Relaxed structures: Pnnm RuP2(010) on R-3c Al2O3(01-12)

5 cells of RuP2(010) on 3 of Al2O3(01-12), with [100] along [01-1-1]; the film is strained by +0.2% and −1.4% in the plane and +0.1% along its normal. The learned potential PET-MAD placed the film on the substrate, for up to three pairs of terminations. DFT then relaxed up to 6 Å on each side of the interface, with the rest of the substrate held and the rest of the film rigid, and the same atoms of each slab alone.

The interface (60 Al, 90 O, 80 P and 40 Ru atoms), relaxed in r2SCAN+rVV10:
270
Lattice="0 5.1145 0 -14.2472 0 0 0 0 53.76" pbc="T T F"
O -11.106 1.017 6.987
O -6.357 1.017 6.987
O -1.608 1.017 6.987
O -10.264 3.575 6.989
O -5.515 3.575 6.989
O -0.766 3.575 6.989
Al -9.633 0.123 7.396
Al -4.884 0.123 7.396
Al -0.135 0.123 7.396
Al -11.737 2.68 7.396
Al -6.988 2.68 7.396
Al -2.239 2.68 7.396
O -13.317 1.597 7.902
O -8.568 1.597 7.902
O -3.819 1.597 7.902
O -12.803 4.154 7.902
O -8.053 4.154 7.902
O -3.304 4.154 7.902
Al -11.89 0.474 8.677
Al -7.141 0.474 8.677
Al -2.392 0.474 8.677
Al -14.229 3.032 8.678
Al -9.48 3.032 8.678
Al -4.731 3.032 8.678
O -11.137 2.291 9.127
O -6.388 2.291 9.127
O -1.639 2.291 9.127
O -10.233 4.849 9.127
O -5.484 4.849 9.127
O -0.735 4.849 9.127
O -12.609 0.562 10.403
O -7.86 0.562 10.403
O -3.111 0.562 10.403
O -13.511 3.118 10.404
O -8.762 3.118 10.404
O -4.013 3.118 10.404
Al -11.872 2.348 10.789
Al -7.122 2.348 10.789
Al -2.373 2.348 10.789
Al -9.499 4.905 10.79
Al -4.75 4.905 10.79
Al -0.001 4.905 10.79
O -10.418 1.233 11.497
O -5.669 1.233 11.497
O -0.92 1.233 11.497
O -10.953 3.791 11.497
O -6.203 3.791 11.497
O -1.454 3.791 11.497
Al -11.873 0.119 12.205
Al -7.124 0.119 12.205
Al -2.374 0.119 12.205
Al -9.498 2.676 12.205
Al -4.749 2.676 12.205
Al 0 2.676 12.205
O -12.6 1.909 12.56
O -7.851 1.909 12.56
O -3.102 1.909 12.56
O -13.52 4.466 12.56
O -8.771 4.466 12.56
O -4.022 4.466 12.56
O -11.145 0.206 13.906
O -6.396 0.206 13.906
O -1.647 0.206 13.906
O -10.225 2.763 13.906
O -5.476 2.763 13.906
O -0.727 2.763 13.906
Al -11.873 1.996 14.261
Al -7.124 1.996 14.261
Al -2.374 1.996 14.261
Al -9.498 4.553 14.261
Al -4.749 4.553 14.261
Al 0 4.553 14.261
O -13.327 0.881 14.969
O -8.578 0.881 14.969
O -3.829 0.881 14.969
O -12.793 3.438 14.969
O -8.044 3.438 14.969
O -3.295 3.438 14.969
Al -9.498 2.323 15.677
Al -4.749 2.323 15.677
Al 0 2.323 15.677
Al -11.873 4.881 15.677
Al -7.124 4.881 15.677
Al -2.374 4.881 15.677
O -11.145 1.556 16.032
O -6.396 1.556 16.032
O -1.647 1.556 16.032
O -10.225 4.114 16.032
O -5.476 4.114 16.032
O -0.727 4.114 16.032
O -13.52 2.411 17.378
O -8.771 2.411 17.378
O -4.022 2.411 17.378
O -12.6 4.968 17.378
O -7.851 4.968 17.378
O -3.102 4.968 17.378
Al -11.873 1.643 17.733
Al -7.124 1.643 17.733
Al -2.374 1.643 17.733
Al -9.498 4.201 17.733
Al -4.749 4.201 17.733
Al 0 4.201 17.733
O -10.426 0.529 18.405
O -10.96 3.092 18.406
O -5.655 0.525 18.457
O -0.929 0.524 18.469
O -6.193 3.085 18.453
O -1.459 3.08 18.465
Al -9.485 1.952 19.095
Al -11.884 4.528 19.117
Al -4.746 1.963 19.185
Al -0.017 1.974 19.174
Al -7.111 4.533 19.167
Al -2.364 4.533 19.2
O -12.637 1.203 19.515
O -7.828 1.204 19.502
O -4.002 3.748 19.528
O -13.529 3.757 19.514
O -8.768 3.771 19.47
O -3.102 1.186 19.574
O -10.262 2.031 20.705
O -11.19 4.627 20.778
O -5.465 2.084 20.908
O -0.739 2.075 20.929
O -6.377 4.596 20.878
O -1.636 4.576 20.931
Al -9.55 3.883 21.111
Al -11.875 1.285 21.212
Al -7.085 1.318 21.231
Al -14.192 3.834 21.22
Al -4.74 3.79 21.207
Al -2.404 1.311 21.315
O -8.624 0.206 21.852
O -8.055 2.737 21.851
O -13.292 0.13 22.009
O -3.869 0.109 22.03
O -12.824 2.708 21.968
O -3.358 2.727 22.033
Al -9.571 1.688 22.399
Al -7.31 4.275 22.623
Al -14.236 1.543 22.67
O -10.204 3.353 22.715
Al -11.748 4.217 22.661
Al -2.402 4.237 22.723
O -11.026 0.816 22.932
Al -4.805 1.416 22.94
O -6.531 0.827 22.988
O -1.622 0.819 23.038
O -0.682 3.422 23.175
O -5.772 3.466 23.265
P -8.582 3.402 24.748
P -0.319 3.189 24.797
P -5.824 3.219 24.869
P -3.059 3.333 24.863
P -11.778 3.386 24.89
Ru -13.14 1.604 25.532
Ru -10.209 1.631 25.497
Ru -7.307 1.57 25.545
Ru -4.458 1.61 25.529
Ru -1.695 1.546 25.58
P -0.239 4.942 26.165
P -8.772 4.987 26.237
P -5.856 4.981 26.204
P -3.099 4.941 26.306
P -11.651 5.043 26.299
P -10.187 2.395 27.633
P -1.666 2.348 27.688
P -13.052 2.362 27.684
P -7.358 2.368 27.661
P -4.485 2.357 27.729
Ru -11.623 4.13 28.448
Ru -8.778 4.112 28.419
Ru -5.926 4.085 28.412
Ru -0.228 4.067 28.401
Ru -3.09 4.107 28.47
P -13.07 0.704 29.187
P -10.197 0.723 29.159
P -7.348 0.705 29.166
P -4.51 0.704 29.212
P -1.642 0.695 29.18
P -11.63 3.278 30.629
P -8.78 3.278 30.629
P -5.931 3.278 30.629
P -3.082 3.278 30.629
P -0.232 3.278 30.629
Ru -13.055 1.546 31.377
Ru -10.205 1.546 31.377
Ru -7.356 1.546 31.377
Ru -4.506 1.546 31.377
Ru -1.657 1.546 31.377
P -11.63 4.929 32.125
P -8.78 4.929 32.125
P -5.931 4.929 32.125
P -3.082 4.929 32.125
P -0.232 4.929 32.125
P -13.055 2.372 33.579
P -10.205 2.372 33.579
P -7.356 2.372 33.579
P -4.507 2.372 33.579
P -1.657 2.372 33.579
Ru -11.63 4.104 34.327
Ru -8.781 4.104 34.327
Ru -5.931 4.104 34.327
Ru -3.082 4.104 34.327
Ru -0.233 4.104 34.327
P -13.055 0.721 35.076
P -10.206 0.721 35.076
P -7.356 0.721 35.076
P -4.507 0.721 35.076
P -1.657 0.721 35.076
P -11.63 3.278 36.529
P -8.78 3.278 36.529
P -5.931 3.278 36.529
P -3.082 3.278 36.529
P -0.232 3.278 36.529
Ru -13.055 1.546 37.277
Ru -10.205 1.546 37.277
Ru -7.356 1.546 37.277
Ru -4.506 1.546 37.277
Ru -1.657 1.546 37.277
P -11.63 4.929 38.026
P -8.78 4.929 38.026
P -5.931 4.929 38.026
P -3.082 4.929 38.026
P -0.232 4.929 38.026
P -13.055 2.372 39.479
P -10.205 2.372 39.479
P -7.356 2.372 39.479
P -4.507 2.372 39.479
P -1.657 2.372 39.479
Ru -11.63 4.104 40.227
Ru -8.781 4.104 40.227
Ru -5.931 4.104 40.227
Ru -3.082 4.104 40.227
Ru -0.233 4.104 40.227
P -13.055 0.721 40.976
P -10.206 0.721 40.976
P -7.356 0.721 40.976
P -4.507 0.721 40.976
P -1.657 0.721 40.976
P -11.626 3.268 42.435
P -8.776 3.268 42.435
P -5.927 3.268 42.435
P -3.077 3.268 42.435
P -0.228 3.268 42.435
Ru -13.051 1.549 43.158
Ru -10.202 1.549 43.158
Ru -7.352 1.549 43.158
Ru -4.503 1.549 43.158
Ru -1.653 1.549 43.158
P -11.627 4.938 43.927
P -8.777 4.938 43.927
P -5.928 4.938 43.927
P -3.078 4.938 43.927
P -0.229 4.938 43.927
P -13.055 2.4 45.37
P -10.206 2.4 45.37
P -7.356 2.4 45.37
P -4.507 2.4 45.37
P -1.658 2.4 45.37
Ru -11.633 4.144 46.021
Ru -8.784 4.144 46.021
Ru -5.934 4.144 46.021
Ru -3.085 4.144 46.021
Ru -0.235 4.144 46.021
P -13.056 0.748 46.841
P -10.206 0.748 46.841
P -7.357 0.748 46.841
P -4.507 0.748 46.841
P -1.658 0.748 46.841

The strained slab of Pnnm RuP2(010) alone (80 P and 40 Ru atoms), relaxed in r2SCAN+rVV10:
120
Lattice="0 5.1145 0 -14.2472 0 0 0 0 35.84" pbc="T T F"
P -11.589 3.279 6.817
P -8.74 3.279 6.816
P -5.891 3.279 6.817
P -3.041 3.279 6.816
P -0.192 3.279 6.817
Ru -13.014 1.585 7.723
Ru -10.165 1.585 7.723
Ru -7.315 1.585 7.723
Ru -4.466 1.585 7.723
Ru -1.617 1.585 7.724
P -11.589 4.906 8.332
P -8.74 4.906 8.332
P -5.891 4.906 8.332
P -3.041 4.906 8.332
P -0.192 4.906 8.332
P -13.014 2.345 9.794
P -10.165 2.345 9.794
P -7.315 2.345 9.794
P -4.466 2.345 9.794
P -1.617 2.345 9.794
Ru -11.589 4.071 10.551
Ru -8.74 4.071 10.551
Ru -5.891 4.071 10.551
Ru -3.041 4.071 10.551
Ru -0.192 4.071 10.551
P -13.014 0.675 11.291
P -10.165 0.675 11.291
P -7.315 0.675 11.291
P -4.466 0.675 11.291
P -1.617 0.675 11.291
P -11.59 3.25 12.746
P -8.74 3.25 12.746
P -5.891 3.25 12.746
P -3.041 3.25 12.746
P -0.192 3.25 12.746
Ru -13.014 1.519 13.494
Ru -10.165 1.519 13.494
Ru -7.316 1.519 13.494
Ru -4.466 1.519 13.494
Ru -1.617 1.519 13.494
P -11.59 4.901 14.243
P -8.74 4.901 14.243
P -5.891 4.901 14.243
P -3.041 4.901 14.243
P -0.192 4.901 14.243
P -13.015 2.344 15.696
P -10.165 2.344 15.696
P -7.316 2.344 15.696
P -4.466 2.344 15.696
P -1.617 2.344 15.696
Ru -11.59 4.076 16.445
Ru -8.741 4.076 16.445
Ru -5.891 4.076 16.445
Ru -3.042 4.076 16.445
Ru -0.192 4.076 16.445
P -13.015 0.693 17.193
P -10.165 0.693 17.193
P -7.316 0.693 17.193
P -4.466 0.693 17.193
P -1.617 0.693 17.193
P -11.59 3.25 18.646
P -8.74 3.25 18.646
P -5.891 3.25 18.646
P -3.041 3.25 18.646
P -0.192 3.25 18.646
Ru -13.014 1.519 19.394
Ru -10.165 1.519 19.394
Ru -7.316 1.519 19.394
Ru -4.466 1.519 19.394
Ru -1.617 1.519 19.394
P -11.59 4.901 20.143
P -8.74 4.901 20.143
P -5.891 4.901 20.143
P -3.041 4.901 20.143
P -0.192 4.901 20.143
P -13.015 2.344 21.596
P -10.165 2.344 21.596
P -7.316 2.344 21.596
P -4.466 2.344 21.596
P -1.617 2.344 21.596
Ru -11.59 4.076 22.345
Ru -8.741 4.076 22.345
Ru -5.891 4.076 22.345
Ru -3.042 4.076 22.345
Ru -0.192 4.076 22.345
P -13.015 0.693 23.093
P -10.165 0.693 23.093
P -7.316 0.693 23.093
P -4.466 0.693 23.093
P -1.617 0.693 23.093
P -11.585 3.241 24.552
P -8.736 3.241 24.552
P -5.887 3.241 24.552
P -3.037 3.241 24.552
P -0.188 3.241 24.552
Ru -13.011 1.522 25.275
Ru -10.161 1.522 25.275
Ru -7.312 1.522 25.275
Ru -4.463 1.522 25.275
Ru -1.613 1.522 25.275
P -11.586 4.911 26.045
P -8.737 4.911 26.045
P -5.888 4.911 26.045
P -3.038 4.911 26.045
P -0.189 4.911 26.045
P -13.015 2.373 27.488
P -10.166 2.373 27.488
P -7.316 2.373 27.488
P -4.467 2.373 27.488
P -1.617 2.373 27.488
Ru -11.593 4.117 28.138
Ru -8.743 4.117 28.138
Ru -5.894 4.117 28.138
Ru -3.044 4.117 28.138
Ru -0.195 4.117 28.138
P -13.015 0.721 28.959
P -10.166 0.721 28.959
P -7.316 0.721 28.959
P -4.467 0.721 28.959
P -1.617 0.721 28.959
